Relaxed structures from a DFT study of the gas-phase protolysis Rh(CH2CHCH2)3 + HN(CH3)2 → Rh(CH2CHCH2)2(N(CH3)2) + CH3CHCH2

They can include metastable forms and fragments. Learned potentials proposed many of the starting structures.

A free molecule (8 C, 16 H, 1 N and 1 Rh atoms, singlet), relaxed in ωB97X-D3(BJ):
26
pbc="F F F"
Rh 0.321 -0.238 0.24
C -0.331 0.648 2.159
H 0.254 0.097 2.899
H -1.404 0.716 2.355
C 0.282 1.578 1.314
H -0.312 2.343 0.806
C 1.611 1.275 0.86
H 2.344 0.903 1.584
H 2.035 1.9 0.066
C 1.519 -1.69 1.303
H 0.801 -2.487 1.526
H 2.161 -1.396 2.14
C 2.006 -1.526 -0.014
H 2.952 -1.001 -0.18
C 1.129 -1.734 -1.104
H 1.458 -1.451 -2.107
H 0.387 -2.539 -1.058
C -1.384 -0.093 -2.283
H -2.395 -0.471 -2.536
H -1.232 0.829 -2.884
H -0.654 -0.837 -2.621
N -1.27 0.163 -0.859
C -2.336 1.067 -0.476
H -3.325 0.642 -0.741
H -2.265 2.047 -0.995
H -2.35 1.257 0.605

The products' complex (11 C, 22 H, 1 N and 1 Rh atoms, singlet), relaxed in ωB97X-D3(BJ):
35
pbc="F F F"
Rh 0.315 0.292 -0.429
C 0.833 1.357 1.511
H 1.089 0.569 2.223
H 1.633 2.042 1.223
C -0.486 1.678 1.285
H -0.692 2.615 0.76
C -1.648 1.122 2.059
H -1.909 1.834 2.862
H -1.399 0.144 2.486
C 0.804 -1.285 -1.771
H 0.625 -2.201 -1.208
H 0.389 -1.277 -2.783
C 1.977 -0.52 -1.519
H 2.34 0.164 -2.293
C 2.444 -0.368 -0.205
H 3.212 0.386 -0.012
H 2.394 -1.192 0.502
C 0.608 2.191 -1.537
H 1.527 2.361 -2.106
H 0.361 2.986 -0.83
C -0.401 1.401 -2.125
H -0.166 0.894 -3.066
C -1.538 0.958 -1.401
H -2.068 1.631 -0.726
H -2.168 0.202 -1.879
C 0.428 -2.2 1.387
H 0.944 -2.905 0.687
H 1.211 -1.716 1.996
H -0.15 -2.844 2.079
N -0.445 -1.227 0.783
H -2.536 1.001 1.421
C -1.622 -1.882 0.258
H -2.059 -2.559 1.021
H -1.45 -2.511 -0.649
H -2.395 -1.144 -0.003
